Relaxed structures from a DFT study of interstitial O at the (103)[010] symmetric tilt grain boundary in C11b WSi2

They can include metastable forms and reference structures, such as a clean host or a free molecule. Learned potentials proposed many of the starting structures, and made any amorphous part.

A slab (OSi140W70), relaxed in r2SCAN with the first 15 atoms held:
211
Lattice="8.029 -6.1993 0 8.029 6.1993 0 0 0 39.41" pbc="T T F"
Si 8.028 -5.709 20.717
W 6.422 -3.69 20.716
W 9.634 -3.69 20.716
Si 4.816 -1.646 20.717
Si 8.028 -1.646 20.717
Si 11.24 -1.646 20.717
Si 3.211 0.49 20.717
Si 6.422 0.49 20.717
Si 9.634 0.49 20.717
Si 12.845 0.49 20.717
W 4.816 2.509 20.716
W 8.028 2.509 20.716
W 11.24 2.509 20.716
Si 6.422 4.553 20.717
Si 9.634 4.553 20.717
O 9.066 0.619 5.418
Si 12.909 -0.514 6.433
Si 8.143 1.656 6.447
Si 6.366 -4.558 6.534
Si 9.559 -0.594 6.478
Si 3.274 -0.464 6.5
Si 6.394 -0.465 6.549
Si 4.807 1.666 6.544
Si 8 5.678 6.511
Si 9.626 -4.462 6.614
Si 11.32 1.81 6.634
W 6.431 3.627 6.638
W 7.976 -2.561 6.674
W 4.867 -2.494 6.684
W 11.248 -2.503 6.66
W 9.675 3.719 6.688
Si 12.856 -2.091 8.543
W 1.61 -0.006 8.544
W 11.238 0.001 8.495
Si 6.427 2.033 8.541
Si 9.615 2.036 8.524
Si 8.026 4.09 8.549
Si 8.015 -4.167 8.561
Si 3.221 -2.089 8.576
Si 6.437 -2.084 8.602
Si 9.624 -2.104 8.571
W 4.813 -0.01 8.581
W 8.016 -0.015 8.569
W 14.449 -0.019 8.556
Si 3.221 2.054 8.555
Si 12.873 2.056 8.581
Si 8.03 -5.794 10.57
W 6.425 -3.735 10.625
W 9.636 -3.732 10.617
Si 4.819 -1.663 10.61
Si 8.034 -1.665 10.603
Si 11.243 -1.667 10.584
Si 3.209 0.414 10.578
Si 6.429 0.415 10.579
Si 9.644 0.412 10.554
Si 12.842 0.406 10.559
W 4.82 2.473 10.61
W 8.033 2.467 10.609
W 11.246 2.467 10.615
Si 6.425 4.53 10.588
Si 9.635 4.529 10.594
Si 4.817 -3.309 12.608
Si 8.031 -3.307 12.609
Si 11.243 -3.306 12.603
W 3.212 -1.245 12.622
W 6.426 -1.245 12.624
W 9.64 -1.245 12.618
W 12.846 -1.246 12.613
Si 1.606 0.814 12.62
Si 4.818 0.816 12.619
Si 8.034 0.814 12.617
Si 11.242 0.815 12.616
Si 14.452 0.81 12.618
Si 6.426 2.891 12.602
Si 9.636 2.891 12.603
W 8.029 4.952 12.618
W 8.03 -4.954 14.645
Si 9.638 -2.892 14.648
Si 1.606 -0.813 14.628
Si 4.819 -0.813 14.628
Si 8.032 -0.813 14.627
Si 11.244 -0.813 14.625
Si 14.453 -0.814 14.625
W 3.213 1.247 14.643
W 6.425 1.246 14.643
W 9.637 1.245 14.643
W 12.848 1.245 14.644
Si 4.819 3.306 14.647
Si 8.031 3.306 14.648
Si 11.241 3.306 14.649
Si 6.425 -2.894 14.65
Si 6.424 -4.523 16.651
Si 9.636 -4.522 16.651
W 4.819 -2.461 16.666
W 8.031 -2.461 16.666
W 11.243 -2.461 16.665
Si 3.213 -0.406 16.667
Si 6.425 -0.406 16.666
Si 9.637 -0.406 16.666
Si 12.848 -0.407 16.666
Si 4.819 1.677 16.65
Si 8.031 1.677 16.65
Si 11.242 1.677 16.651
W 6.424 3.738 16.665
W 9.636 3.738 16.666
Si 8.03 5.793 16.666
Si 8.03 -4.115 18.688
Si 3.213 -2.034 18.69
Si 6.425 -2.034 18.69
Si 9.636 -2.034 18.689
Si 12.848 -2.034 18.689
W 1.608 0.023 18.677
W 4.82 0.023 18.677
W 8.032 0.023 18.677
W 11.243 0.023 18.677
W 14.455 0.023 18.678
Si 3.213 2.084 18.687
Si 6.424 2.084 18.687
Si 9.636 2.084 18.688
Si 12.848 2.084 18.688
Si 8.03 4.165 18.69
Si 8.026 -4.116 22.747
Si 3.209 -2.036 22.746
Si 6.42 -2.035 22.746
Si 9.632 -2.035 22.746
Si 12.843 -2.036 22.746
Si 3.208 2.084 22.747
Si 6.42 2.083 22.747
Si 9.632 2.084 22.747
Si 12.844 2.084 22.747
Si 8.026 4.164 22.746
W 1.601 0.022 22.754
W 4.812 0.023 22.754
W 8.024 0.022 22.754
W 11.236 0.023 22.754
W 14.447 0.022 22.754
Si 6.42 -4.52 24.784
Si 9.632 -4.52 24.784
W 4.815 -2.461 24.765
W 8.026 -2.461 24.765
W 11.238 -2.461 24.765
Si 3.209 -0.405 24.767
Si 6.42 -0.405 24.767
Si 9.632 -0.405 24.767
Si 12.843 -0.405 24.767
Si 4.814 1.679 24.784
Si 8.026 1.679 24.784
Si 11.238 1.679 24.784
W 6.42 3.739 24.765
W 9.632 3.739 24.765
Si 8.026 5.794 24.767
W 8.026 -4.952 26.793
Si 6.42 -2.892 26.789
Si 9.632 -2.892 26.789
Si 1.603 -0.814 26.805
Si 4.815 -0.814 26.805
Si 8.026 -0.814 26.805
Si 11.238 -0.814 26.805
Si 14.449 -0.814 26.805
W 3.208 1.248 26.793
W 6.42 1.248 26.793
W 9.632 1.248 26.793
W 12.843 1.248 26.793
Si 4.814 3.308 26.789
Si 8.026 3.308 26.789
Si 11.238 3.308 26.789
Si 4.815 -3.297 28.841
Si 8.026 -3.297 28.841
Si 11.238 -3.297 28.841
W 3.209 -1.237 28.794
W 6.42 -1.237 28.794
W 9.632 -1.237 28.794
W 12.843 -1.237 28.794
Si 1.603 0.827 28.817
Si 4.815 0.827 28.817
Si 8.026 0.827 28.817
Si 11.238 0.827 28.817
Si 14.45 0.827 28.817
Si 6.421 2.903 28.841
Si 9.632 2.903 28.841
W 8.026 4.962 28.794
Si 4.815 -1.659 30.849
Si 8.026 -1.659 30.849
Si 11.238 -1.659 30.849
Si 6.421 4.54 30.849
Si 9.632 4.54 30.849
Si 8.027 -5.804 30.852
W 6.42 -3.717 30.863
W 9.632 -3.717 30.863
Si 3.209 0.395 30.852
Si 6.421 0.395 30.852
Si 9.633 0.395 30.852
Si 12.844 0.395 30.852
W 4.814 2.482 30.863
W 8.026 2.483 30.863
W 11.237 2.483 30.863
W 1.605 -0.039 32.745
W 4.817 -0.04 32.745
W 8.028 -0.04 32.745
W 11.24 -0.04 32.745
W 14.452 -0.039 32.745
Si 3.205 -2.002 32.827
Si 6.416 -2.002 32.827
Si 9.628 -2.002 32.827
Si 12.839 -2.002 32.827
Si 8.022 4.198 32.827
Si 8.03 -4.215 32.918
Si 3.212 1.984 32.918
Si 6.424 1.984 32.918
Si 9.635 1.984 32.918
Si 12.847 1.984 32.918

A slab (OSi140W70), relaxed in r2SCAN with the first 15 atoms held:
211
Lattice="8.029 -6.1993 0 8.029 6.1993 0 0 0 39.41" pbc="T T F"
Si 8.028 -5.709 20.717
W 6.422 -3.69 20.716
W 9.634 -3.69 20.716
Si 4.816 -1.646 20.717
Si 8.028 -1.646 20.717
Si 11.24 -1.646 20.717
Si 3.211 0.49 20.717
Si 6.422 0.49 20.717
Si 9.634 0.49 20.717
Si 12.845 0.49 20.717
W 4.816 2.509 20.716
W 8.028 2.509 20.716
W 11.24 2.509 20.716
Si 6.422 4.553 20.717
Si 9.634 4.553 20.717
O 9.636 -3.602 5.645
Si 1.609 1.009 6.222
Si 6.5 -0.542 6.437
Si 12.776 -0.542 6.438
Si 3.312 -0.535 6.451
Si 9.636 -0.366 6.543
Si 7.934 5.664 6.451
Si 6.462 -4.46 6.595
Si 4.778 1.741 6.599
Si 7.978 1.691 6.558
Si 11.293 1.692 6.56
W 4.847 -2.52 6.67
W 8.12 -2.52 6.656
W 11.151 -2.52 6.657
W 6.398 3.679 6.668
W 9.637 3.654 6.657
Si 8.065 -4.165 8.547
W 4.822 -0.011 8.539
W 14.451 -0.012 8.539
Si 3.178 2.035 8.549
Si 9.636 2.05 8.547
Si 3.206 -2.1 8.553
Si 6.427 -2.098 8.562
Si 9.636 -2.097 8.591
Si 12.845 -2.099 8.562
W 1.607 -0.018 8.571
W 8.033 -0.023 8.553
W 11.239 -0.022 8.553
Si 6.423 2.041 8.556
Si 12.851 2.04 8.556
Si 8.038 4.099 8.553
Si 8.023 -5.796 10.564
W 6.429 -3.735 10.612
W 9.636 -3.729 10.616
Si 4.817 -1.672 10.589
Si 8.026 -1.672 10.599
Si 11.246 -1.671 10.599
Si 3.219 0.403 10.564
Si 6.421 0.41 10.574
Si 9.636 0.406 10.576
Si 12.851 0.41 10.573
W 4.814 2.464 10.611
W 8.027 2.461 10.613
W 11.246 2.461 10.613
Si 6.426 4.528 10.589
Si 9.636 4.527 10.591
Si 4.82 -3.311 12.602
Si 8.028 -3.311 12.607
Si 11.244 -3.311 12.606
W 3.214 -1.247 12.618
W 6.423 -1.248 12.619
W 9.636 -1.248 12.619
W 12.849 -1.248 12.619
Si 1.607 0.807 12.616
Si 4.816 0.813 12.617
Si 8.03 0.812 12.618
Si 11.243 0.812 12.618
Si 14.456 0.813 12.617
Si 6.424 2.889 12.602
Si 9.636 2.887 12.602
W 8.029 4.952 12.618
W 8.03 -4.955 14.644
Si 6.424 -2.895 14.648
Si 9.636 -2.896 14.649
Si 1.607 -0.815 14.625
Si 4.818 -0.815 14.626
Si 8.029 -0.815 14.627
Si 11.243 -0.815 14.627
Si 14.454 -0.815 14.626
W 3.213 1.245 14.644
W 6.424 1.244 14.643
W 9.636 1.243 14.643
W 12.848 1.244 14.643
Si 4.819 3.305 14.648
Si 8.03 3.304 14.647
Si 11.242 3.304 14.647
Si 6.425 -4.524 16.651
Si 9.636 -4.523 16.651
W 4.818 -2.462 16.665
W 8.03 -2.462 16.666
W 11.242 -2.462 16.666
Si 3.212 -0.408 16.666
Si 6.424 -0.408 16.666
Si 9.636 -0.408 16.666
Si 12.848 -0.408 16.666
Si 4.818 1.676 16.651
Si 8.03 1.676 16.65
Si 11.242 1.676 16.65
W 6.424 3.737 16.665
W 9.636 3.737 16.665
Si 8.03 5.792 16.666
Si 8.03 -4.116 18.688
Si 3.213 -2.035 18.689
Si 6.424 -2.035 18.689
Si 9.636 -2.035 18.689
Si 12.847 -2.035 18.689
W 1.608 0.022 18.678
W 4.819 0.022 18.677
W 8.031 0.022 18.677
W 11.242 0.022 18.677
W 14.454 0.022 18.677
Si 3.212 2.084 18.688
Si 6.424 2.084 18.687
Si 9.636 2.084 18.687
Si 12.847 2.084 18.687
Si 8.03 4.165 18.689
Si 8.026 -4.116 22.747
Si 3.209 -2.036 22.746
Si 6.42 -2.035 22.746
Si 9.632 -2.036 22.746
Si 12.844 -2.036 22.746
Si 3.209 2.083 22.747
Si 6.421 2.083 22.747
Si 9.632 2.083 22.747
Si 12.844 2.083 22.747
Si 8.026 4.164 22.746
W 1.601 0.022 22.754
W 4.813 0.022 22.754
W 8.025 0.022 22.754
W 11.236 0.022 22.754
W 14.448 0.022 22.754
Si 6.421 -4.52 24.784
Si 9.632 -4.52 24.784
W 4.815 -2.461 24.765
W 8.027 -2.461 24.765
W 11.238 -2.461 24.765
Si 3.209 -0.405 24.767
Si 6.421 -0.405 24.767
Si 9.632 -0.405 24.767
Si 12.844 -0.405 24.767
Si 4.815 1.679 24.784
Si 8.027 1.679 24.784
Si 11.238 1.679 24.784
W 6.421 3.738 24.765
W 9.632 3.738 24.765
Si 8.027 5.794 24.767
W 8.027 -4.952 26.793
Si 6.421 -2.892 26.789
Si 9.632 -2.892 26.789
Si 1.604 -0.815 26.805
Si 4.815 -0.815 26.805
Si 8.027 -0.815 26.805
Si 11.238 -0.815 26.805
Si 14.45 -0.815 26.805
W 3.209 1.247 26.793
W 6.421 1.247 26.793
W 9.632 1.247 26.793
W 12.844 1.247 26.793
Si 4.815 3.307 26.789
Si 8.027 3.307 26.789
Si 11.238 3.307 26.789
Si 4.815 -3.297 28.841
Si 8.027 -3.297 28.842
Si 11.239 -3.297 28.841
W 3.209 -1.237 28.794
W 6.421 -1.237 28.794
W 9.632 -1.237 28.794
W 12.844 -1.237 28.794
Si 1.604 0.826 28.817
Si 4.815 0.826 28.817
Si 8.027 0.826 28.817
Si 11.239 0.826 28.817
Si 14.45 0.826 28.817
Si 6.421 2.903 28.841
Si 9.633 2.903 28.841
W 8.027 4.962 28.794
Si 4.816 -1.66 30.849
Si 8.027 -1.66 30.849
Si 11.239 -1.66 30.849
Si 6.421 4.54 30.849
Si 9.633 4.54 30.849
Si 8.027 -5.804 30.852
W 6.421 -3.717 30.863
W 9.632 -3.717 30.863
Si 3.21 0.395 30.852
Si 6.422 0.395 30.852
Si 9.633 0.395 30.852
Si 12.845 0.395 30.852
W 4.815 2.482 30.863
W 8.027 2.482 30.863
W 11.238 2.482 30.863
W 1.606 -0.04 32.745
W 4.818 -0.04 32.745
W 8.029 -0.04 32.745
W 11.241 -0.04 32.745
W 14.452 -0.04 32.745
Si 3.205 -2.002 32.827
Si 6.417 -2.002 32.827
Si 9.628 -2.002 32.827
Si 12.84 -2.002 32.827
Si 8.023 4.197 32.827
Si 8.03 -4.215 32.918
Si 3.213 1.984 32.918
Si 6.425 1.984 32.918
Si 9.636 1.984 32.918
Si 12.848 1.984 32.918

A slab (OSi140W70), relaxed in r2SCAN with the first 15 atoms held:
211
Lattice="8.029 -6.1993 0 8.029 6.1993 0 0 0 39.41" pbc="T T F"
Si 8.028 -5.709 20.717
W 6.422 -3.69 20.716
W 9.634 -3.69 20.716
Si 4.816 -1.646 20.717
Si 8.028 -1.646 20.717
Si 11.24 -1.646 20.717
Si 3.211 0.49 20.717
Si 6.422 0.49 20.717
Si 9.634 0.49 20.717
Si 12.845 0.49 20.717
W 4.816 2.509 20.716
W 8.028 2.509 20.716
W 11.24 2.509 20.716
Si 6.422 4.553 20.717
Si 9.634 4.553 20.717
Si 3.218 -0.506 6.493
Si 6.429 -0.506 6.493
Si 9.641 -0.506 6.493
Si 12.852 -0.506 6.493
Si 8.035 5.694 6.493
Si 6.421 -4.492 6.584
Si 9.632 -4.492 6.584
Si 4.815 1.707 6.583
Si 8.027 1.708 6.584
Si 11.238 1.707 6.584
W 4.822 -2.53 6.666
W 8.033 -2.529 6.666
W 11.245 -2.53 6.666
W 6.428 3.67 6.666
W 9.639 3.67 6.666
W 1.608 -0.007 8.548
W 4.819 -0.008 8.548
W 8.031 -0.007 8.548
W 11.242 -0.008 8.548
W 14.454 -0.008 8.548
Si 8.031 -4.149 8.562
Si 3.215 -2.095 8.559
Si 6.426 -2.095 8.559
Si 9.638 -2.095 8.559
Si 12.849 -2.095 8.559
Si 3.214 2.05 8.562
Si 6.426 2.05 8.562
Si 9.637 2.05 8.562
Si 12.849 2.05 8.562
Si 8.032 4.105 8.559
Si 8.031 -5.787 10.57
W 6.425 -3.728 10.617
W 9.637 -3.728 10.617
Si 4.82 -1.664 10.594
Si 8.031 -1.664 10.594
Si 11.243 -1.664 10.594
Si 3.214 0.413 10.57
Si 6.425 0.413 10.57
Si 9.637 0.413 10.57
Si 12.849 0.413 10.57
W 4.819 2.472 10.617
W 8.031 2.472 10.617
W 11.242 2.472 10.617
Si 6.425 4.536 10.594
Si 9.637 4.536 10.594
Si 4.82 -3.305 12.606
Si 8.031 -3.305 12.606
Si 11.243 -3.305 12.606
W 3.214 -1.242 12.618
W 6.425 -1.242 12.618
W 9.637 -1.242 12.618
W 12.848 -1.242 12.618
Si 1.608 0.817 12.618
Si 4.819 0.817 12.618
Si 8.031 0.817 12.618
Si 11.242 0.817 12.618
Si 14.454 0.817 12.618
Si 6.425 2.894 12.606
Si 9.637 2.895 12.606
W 8.031 4.957 12.618
W 8.031 -4.951 14.644
Si 6.425 -2.891 14.649
Si 9.636 -2.891 14.649
Si 1.608 -0.81 14.627
Si 4.819 -0.81 14.627
Si 8.031 -0.811 14.627
Si 11.242 -0.811 14.627
Si 14.454 -0.811 14.627
W 3.213 1.248 14.644
W 6.425 1.248 14.644
W 9.636 1.248 14.644
W 12.848 1.248 14.644
Si 4.819 3.309 14.649
Si 8.031 3.308 14.649
Si 11.242 3.309 14.649
Si 6.425 -4.521 16.651
Si 9.636 -4.521 16.651
W 4.819 -2.459 16.666
W 8.031 -2.459 16.666
W 11.242 -2.459 16.666
Si 3.213 -0.405 16.666
Si 6.425 -0.405 16.666
Si 9.636 -0.405 16.666
Si 12.848 -0.405 16.666
Si 4.819 1.679 16.651
Si 8.031 1.679 16.651
Si 11.242 1.679 16.651
W 6.425 3.74 16.666
W 9.636 3.74 16.666
Si 8.03 5.795 16.666
Si 8.03 -4.114 18.687
Si 3.213 -2.033 18.689
Si 6.424 -2.033 18.689
Si 9.636 -2.033 18.689
Si 12.848 -2.033 18.689
W 1.608 0.024 18.677
W 4.819 0.024 18.677
W 8.031 0.024 18.677
W 11.242 0.024 18.677
W 14.454 0.024 18.677
Si 3.213 2.085 18.687
Si 6.424 2.085 18.687
Si 9.636 2.085 18.687
Si 12.848 2.085 18.687
Si 8.03 4.166 18.689
Si 8.027 -4.115 22.746
Si 3.209 -2.034 22.746
Si 6.421 -2.035 22.745
Si 9.632 -2.035 22.744
Si 12.844 -2.035 22.745
Si 3.209 2.084 22.747
Si 6.42 2.084 22.746
Si 9.632 2.084 22.747
Si 12.844 2.084 22.747
Si 8.027 4.165 22.745
W 1.602 0.022 22.756
W 4.813 0.023 22.756
W 8.025 0.023 22.755
W 11.237 0.023 22.755
W 14.448 0.023 22.756
Si 6.422 -4.519 24.782
Si 9.633 -4.52 24.784
W 4.815 -2.46 24.766
W 8.028 -2.461 24.766
W 11.238 -2.461 24.766
Si 3.209 -0.405 24.768
Si 6.421 -0.404 24.766
Si 9.633 -0.404 24.765
Si 12.845 -0.404 24.766
Si 4.814 1.68 24.782
Si 8.026 1.682 24.782
Si 11.239 1.681 24.782
W 6.421 3.739 24.766
W 9.633 3.739 24.768
Si 8.027 5.795 24.768
W 8.027 -4.954 26.796
Si 6.423 -2.891 26.786
Si 9.633 -2.894 26.788
Si 1.604 -0.816 26.811
Si 4.815 -0.813 26.804
Si 8.027 -0.813 26.8
Si 11.24 -0.813 26.8
Si 14.451 -0.813 26.804
W 3.21 1.246 26.796
W 6.421 1.248 26.793
W 9.633 1.249 26.794
W 12.845 1.248 26.793
Si 4.814 3.308 26.786
Si 8.027 3.309 26.789
Si 11.239 3.309 26.789
Si 4.827 -3.29 28.834
Si 8.028 -3.3 28.839
Si 11.239 -3.3 28.838
W 3.213 -1.243 28.803
W 6.425 -1.237 28.792
W 9.633 -1.231 28.793
W 12.841 -1.237 28.793
Si 1.605 0.822 28.818
Si 4.816 0.823 28.819
Si 8.022 0.831 28.805
Si 11.245 0.831 28.805
Si 14.451 0.823 28.819
Si 6.411 2.91 28.834
Si 9.634 2.905 28.843
W 8.024 4.956 28.804
Si 8.034 -1.665 30.839
Si 11.234 -1.666 30.841
Si 6.433 0.392 30.848
Si 9.635 0.406 30.803
Si 12.834 0.391 30.849
Si 9.634 4.569 30.85
Si 8.018 -5.808 30.866
W 6.419 -3.724 30.864
W 9.634 -3.714 30.852
Si 4.833 -1.668 30.854
Si 3.22 0.392 30.865
W 4.819 2.474 30.862
W 8.03 2.474 30.876
W 11.238 2.475 30.876
Si 6.405 4.53 30.855
W 1.608 -0.008 32.745
W 4.856 -0.048 32.749
W 8.092 -0.016 32.735
W 11.178 -0.017 32.736
W 14.411 -0.049 32.749
Si 9.627 -2.089 32.829
Si 6.473 -1.999 32.848
Si 9.635 2.457 32.837
Si 7.994 -4.202 32.925
Si 3.284 -1.965 32.874
Si 12.787 -2 32.851
Si 3.249 2.001 32.925
Si 6.393 1.961 32.948
Si 12.879 1.962 32.949
Si 7.955 4.235 32.873
O 9.636 1.07 33.783
